Relaxed structures: P3121 BaZnO2(01-12) on P-4m2 AlGaAs2(100) [zincblende (110)]

1 cell of BaZnO2(01-12) on 3 of AlGaAs2(100), with [2-1-10] along [001]; the film is strained by −1.5% and −3.3% in the plane and +2.5% along its normal. The learned potential PET-MAD placed the film on the substrate, for up to three pairs of terminations. DFT then relaxed up to 6 Å on each side of the interface, with the rest of the substrate held and the rest of the film rigid, and the same atoms of each slab alone.

The interface (18 Al, 36 As, 21 Ba, 18 Ga, 42 O and 21 Zn atoms), relaxed in r2SCAN+rVV10:
156
Lattice="0 5.6719 0 -11.9877 0 0 0 0 56" pbc="T T F"
As -9.993 4.082 6.629
As -5.997 4.082 6.629
As -2.001 4.082 6.629
Ga -7.995 5.254 7.321
Ga -3.999 5.254 7.321
Ga -0.003 5.254 7.321
Al -9.99 2.846 8.761
Al -5.994 2.846 8.761
Al -1.998 2.846 8.761
As -7.994 1.431 8.878
As -3.998 1.431 8.878
As -0.002 1.431 8.878
As -9.987 4.216 10.833
As -5.991 4.216 10.833
As -1.995 4.216 10.833
Ga -11.984 5.653 10.876
Ga -7.988 5.653 10.876
Ga -3.992 5.653 10.876
As -7.992 1.421 12.855
As -3.996 1.421 12.855
As 0 1.421 12.855
Al -9.99 2.836 12.855
Al -5.994 2.836 12.855
Al -1.998 2.836 12.855
Ga -7.992 0 14.852
Ga -3.996 0 14.852
Ga 0 0 14.852
As -9.99 4.251 14.852
As -5.994 4.251 14.852
As -1.998 4.251 14.852
As -7.992 1.421 16.851
As -3.996 1.421 16.851
As 0 1.421 16.851
Al -9.99 2.836 16.851
Al -5.994 2.836 16.851
Al -1.998 2.836 16.851
Ga -7.992 0 18.848
Ga -3.996 0 18.848
Ga 0 0 18.848
As -9.99 4.251 18.848
As -5.994 4.251 18.848
As -1.998 4.251 18.848
As -7.992 1.421 20.846
As -3.996 1.421 20.846
As 0 1.421 20.846
Al -9.99 2.836 20.846
Al -5.994 2.836 20.846
Al -1.998 2.836 20.846
Ga -7.992 0 22.844
Ga -3.996 0 22.844
Ga 0 0 22.844
As -9.99 4.251 22.844
As -5.994 4.251 22.844
As -1.998 4.251 22.844
As -7.995 1.436 24.796
As -3.987 1.424 24.826
Al -9.999 2.839 24.845
Al -5.986 2.828 24.835
As -0.008 1.425 24.866
Al -1.998 2.858 24.869
Ga -7.97 5.658 26.742
As -6.003 4.22 26.836
As -9.967 4.254 26.848
Ga -11.97 5.641 26.838
Ga -4.035 5.66 26.801
As -2.011 4.277 26.899
As -7.975 1.217 28.781
As -4.045 1.315 28.827
Al -6.054 2.722 28.786
Al -2.094 2.736 28.805
Al -9.825 2.767 28.786
As -11.952 1.462 28.952
O -9.738 3.437 30.421
O -6.081 3.332 30.456
O -2.1 3.294 30.49
Zn -0.026 3.144 30.835
Zn -4.112 3.06 31.238
Ba -9.924 0.191 31.326
Ba -5.997 0.235 31.321
Ba -2.13 0.17 31.324
Zn -7.924 3.166 31.28
O -7.996 1.634 32.39
O -11.894 4.14 32.409
O -4.041 4.579 32.385
O -4.216 1.688 32.651
O -7.891 4.465 32.837
Zn -8.188 0.378 33.876
O -1.685 0.589 33.862
Ba -2.183 3.168 33.975
Zn -0.001 5.442 34.045
Zn -3.712 0.402 34.08
O -10.22 0.46 34.083
Ba -9.901 3.083 34.068
Ba -5.93 3.1 34.065
O -4.099 4.593 35.201
O -7.6 1.3 35.395
O -0.228 4.148 35.55
O -3.741 1.648 35.862
Zn -4.134 3.319 36.666
O -9.531 3.373 36.736
Ba -9.865 0.29 36.833
Ba -1.827 0.193 36.878
Ba -5.758 0.305 36.948
Zn -7.806 2.637 36.89
Zn -11.501 3.306 37.106
O -6.092 3.401 37.067
O -11.932 1.64 37.898
O -3.397 4.186 38.203
O -8.04 1.312 38.417
O -11.553 4.484 38.73
Zn -11.946 0.483 39.533
O -5.356 0.537 39.604
Ba -9.639 3.029 39.746
Ba -5.689 3.126 39.7
Ba -1.583 3.141 39.815
Zn -3.631 5.473 39.757
O -1.917 0.565 39.935
Zn -7.325 0.47 39.974
O -7.757 4.476 40.765
O -11.209 1.35 41.071
O -3.865 4.148 41.285
O -7.378 1.648 41.597
Zn -7.771 3.319 42.401
O -1.18 3.373 42.471
Ba -5.464 0.193 42.613
Ba -1.514 0.29 42.568
Zn -11.443 2.637 42.625
Ba -9.395 0.305 42.683
Zn -3.149 3.306 42.841
O -9.729 3.401 42.802
O -3.581 1.64 43.633
O -7.033 4.186 43.938
O -11.658 1.322 44.127
O -3.196 4.475 44.443
Zn -3.563 0.457 45.285
O -8.989 0.573 45.347
Ba -5.249 3.105 45.383
Ba -9.354 3.159 45.445
Ba -1.247 2.994 45.463
Zn -7.282 5.503 45.513
Zn -10.984 0.495 45.722
O -5.532 0.512 45.66
O -11.399 4.442 46.317
O -2.859 1.172 46.91
O -7.463 4.231 47.1
O -11.101 1.686 47.324
Zn -3.132 2.825 47.992
O -4.899 3.237 48.042
Zn -11.46 3.376 48.116
Ba -5.13 0.172 48.237
Zn -6.863 2.926 48.25
O -1.497 3.487 48.303
Ba -9.154 0.215 48.408
Ba -0.923 0.321 48.709
O -7.067 1.382 49.119
O -10.979 4.635 49.378

The strained slab of P3121 BaZnO2(01-12) alone (21 Ba, 42 O and 21 Zn atoms), relaxed in r2SCAN+rVV10:
84
Lattice="0 5.6719 0 -11.9877 0 0 0 0 33.6" pbc="T T F"
O -8.292 4.623 7.176
O -0.203 1.38 7.434
Ba -6.354 0.319 7.86
Ba -10.1 0.214 8.173
O -5.779 3.483 8.243
Ba -2.134 0.178 8.329
Zn -0.392 2.932 8.29
Zn -7.812 3.357 8.434
Zn -4.129 2.841 8.53
O -2.355 3.237 8.505
O -8.147 1.662 9.233
O -11.796 4.233 9.456
O -4.394 1.191 9.626
O -7.871 4.426 10.225
Zn -8.265 0.478 10.841
O -1.737 0.512 10.908
Ba -6.018 2.979 11.081
Ba -9.907 3.144 11.125
Zn -11.975 5.495 11.053
O -10.262 0.559 11.223
Ba -2.036 3.103 11.164
Zn -3.719 0.457 11.262
O -4.088 4.473 12.094
O -7.597 1.337 12.419
O -0.225 4.149 12.596
O -3.738 1.649 12.908
Zn -4.131 3.32 13.711
O -9.528 3.374 13.782
Ba -1.824 0.194 13.924
Ba -9.862 0.291 13.878
Zn -7.803 2.638 13.935
Ba -5.755 0.306 13.994
O -6.089 3.402 14.113
Zn -11.498 3.307 14.152
O -11.93 1.641 14.943
O -3.394 4.187 15.249
O -8.038 1.313 15.463
O -11.551 4.485 15.776
Zn -11.943 0.484 16.579
O -5.353 0.538 16.649
Ba -5.687 3.127 16.746
Ba -9.637 3.03 16.791
Zn -3.628 5.474 16.803
Ba -1.58 3.142 16.861
Zn -7.322 0.471 17.019
O -1.914 0.566 16.98
O -7.754 4.477 17.811
O -11.206 1.351 18.117
O -3.862 4.149 18.331
O -7.375 1.649 18.643
Zn -7.768 3.32 19.446
O -1.177 3.374 19.517
Ba -1.511 0.291 19.613
Ba -5.461 0.194 19.659
Ba -9.392 0.306 19.729
Zn -11.44 2.638 19.67
O -9.726 3.402 19.848
Zn -3.147 3.307 19.887
O -3.579 1.641 20.678
O -7.031 4.187 20.984
O -11.656 1.323 21.173
O -3.193 4.476 21.489
Zn -3.56 0.458 22.331
O -8.986 0.574 22.393
Ba -5.247 3.106 22.429
Ba -1.244 2.995 22.509
Ba -9.351 3.16 22.491
Zn -7.279 5.504 22.559
O -5.529 0.513 22.706
Zn -10.981 0.496 22.768
O -11.397 4.444 23.363
O -2.856 1.173 23.956
O -7.46 4.232 24.146
O -11.098 1.687 24.369
Zn -3.13 2.826 25.038
O -4.896 3.238 25.087
Zn -11.458 3.377 25.162
Ba -5.127 0.173 25.283
Zn -6.86 2.928 25.296
O -1.494 3.488 25.349
Ba -9.152 0.216 25.454
Ba -0.921 0.323 25.755
O -7.065 1.383 26.164
O -10.976 4.636 26.424

The interface (18 Al, 36 As, 21 Ba, 18 Ga, 42 O and 21 Zn atoms), relaxed in r2SCAN+rVV10:
156
Lattice="0 5.6719 0 -11.9877 0 0 0 0 56" pbc="T T F"
As -8.001 1.241 6.545
As -4.005 1.241 6.545
As -0.009 1.241 6.545
Al -9.998 2.427 7.202
Al -6.002 2.427 7.202
Al -2.006 2.427 7.202
Ga -7.992 0.022 8.693
Ga -3.996 0.022 8.693
Ga 0 0.022 8.693
As -9.991 4.26 8.784
As -5.995 4.26 8.784
As -1.999 4.26 8.784
As -7.995 1.405 10.759
As -3.999 1.405 10.759
As -0.003 1.405 10.759
Al -9.992 2.828 10.785
Al -5.996 2.828 10.785
Al -2 2.828 10.785
Ga -7.992 0 12.77
Ga -3.996 0 12.77
Ga 0 0 12.77
As -9.99 4.251 12.77
As -5.994 4.251 12.77
As -1.998 4.251 12.77
As -7.992 1.421 14.768
As -3.996 1.421 14.768
As 0 1.421 14.768
Al -9.99 2.836 14.768
Al -5.994 2.836 14.768
Al -1.998 2.836 14.768
Ga -7.992 0 16.766
Ga -3.996 0 16.766
Ga 0 0 16.766
As -9.99 4.251 16.766
As -5.994 4.251 16.766
As -1.998 4.251 16.766
As -7.992 1.421 18.764
As -3.996 1.421 18.764
As 0 1.421 18.764
Al -9.99 2.836 18.764
Al -5.994 2.836 18.764
Al -1.998 2.836 18.764
Ga -7.992 0 20.762
Ga -3.996 0 20.762
Ga 0 0 20.762
As -9.99 4.251 20.762
As -5.994 4.251 20.762
As -1.998 4.251 20.762
As -7.992 1.421 22.76
As -3.996 1.421 22.76
As 0 1.421 22.76
Al -9.99 2.836 22.76
Al -5.994 2.836 22.76
Al -1.998 2.836 22.76
As -5.967 4.267 24.72
Ga -7.992 5.639 24.729
Ga -0.017 5.644 24.735
Ga -3.971 0.026 24.782
As -9.988 4.238 24.796
As -2.02 4.24 24.776
As -0.055 1.49 26.637
As -7.967 1.382 26.709
Al -5.982 2.786 26.65
As -3.983 1.404 26.839
Al -9.985 2.74 26.767
Al -2.022 2.902 26.837
As -10.008 4.437 28.568
Ga -7.809 5.58 28.644
Ga -11.915 0.336 28.734
As -6.022 3.981 28.702
Ga -4.076 5.42 28.695
As -1.893 4.312 28.855
O -7.558 0.652 30.312
O -10.332 4.037 30.358
O -4.179 0.209 30.636
Zn -10.934 0.24 30.98
Ba -4.418 2.74 31.183
Ba -8.277 2.804 31.243
Zn -2.424 5.25 31.222
Zn -6.096 0.038 31.354
Ba -0.366 2.837 31.438
O -0.854 0.347 31.827
O -6.236 4.136 32.408
O -10.05 1.039 32.491
O -2.693 3.841 32.713
O -6.003 1.294 32.983
Zn -6.462 2.899 33.916
O -11.953 3.052 34.027
Zn -10.212 2.287 34.066
Ba -4.259 5.468 34.147
Ba -8.148 5.632 34.059
O -8.459 3.022 34.193
Ba -0.298 5.637 34.217
Zn -1.949 2.991 34.304
O -2.407 1.351 35.13
O -5.824 3.805 35.471
O -10.444 0.996 35.628
O -1.969 4.168 35.941
Zn -2.362 0.168 36.744
O -7.759 0.222 36.815
Ba -8.093 2.81 36.911
Ba -0.055 2.713 36.956
Ba -3.986 2.825 37.026
Zn -6.034 5.157 36.968
O -4.32 0.249 37.146
Zn -9.729 0.154 37.184
O -10.161 4.16 37.976
O -1.625 1.034 38.282
O -6.268 3.832 38.496
O -9.781 1.332 38.808
Zn -10.174 3.003 39.612
O -3.584 3.057 39.682
Zn -1.859 2.321 39.835
Ba -7.867 5.549 39.824
Ba -3.918 5.646 39.778
Ba -11.799 5.661 39.894
O -0.145 3.085 40.013
Zn -5.553 2.99 40.052
O -5.985 1.325 40.843
O -9.437 3.87 41.149
O -2.093 0.996 41.363
O -5.606 4.168 41.676
O -11.396 0.222 42.55
Zn -5.999 0.168 42.479
Ba -11.73 2.81 42.646
Ba -3.692 2.713 42.691
Zn -9.671 5.157 42.703
Ba -7.623 2.825 42.761
O -7.957 0.249 42.88
Zn -1.378 0.154 42.919
O -1.81 4.16 43.711
O -5.261 1.034 44.017
O -9.887 3.842 44.206
O -1.424 1.323 44.521
Zn -1.791 2.977 45.363
O -7.217 3.093 45.426
Ba -7.582 0.007 45.523
Ba -11.463 5.514 45.542
Ba -3.477 5.625 45.462
Zn -5.51 2.351 45.592
O -3.76 3.032 45.739
Zn -9.212 3.015 45.801
O -9.627 1.291 46.396
O -1.087 3.692 46.988
O -5.691 1.079 47.179
O -9.329 4.206 47.402
O -3.127 0.085 48.12
Zn -1.36 5.345 48.071
Zn -9.689 0.224 48.194
Ba -3.358 2.692 48.315
Zn -5.091 5.447 48.329
O -11.713 0.335 48.382
Ba -7.383 2.735 48.487
Ba -11.139 2.842 48.788
O -5.295 3.902 49.197
O -9.207 1.483 49.457
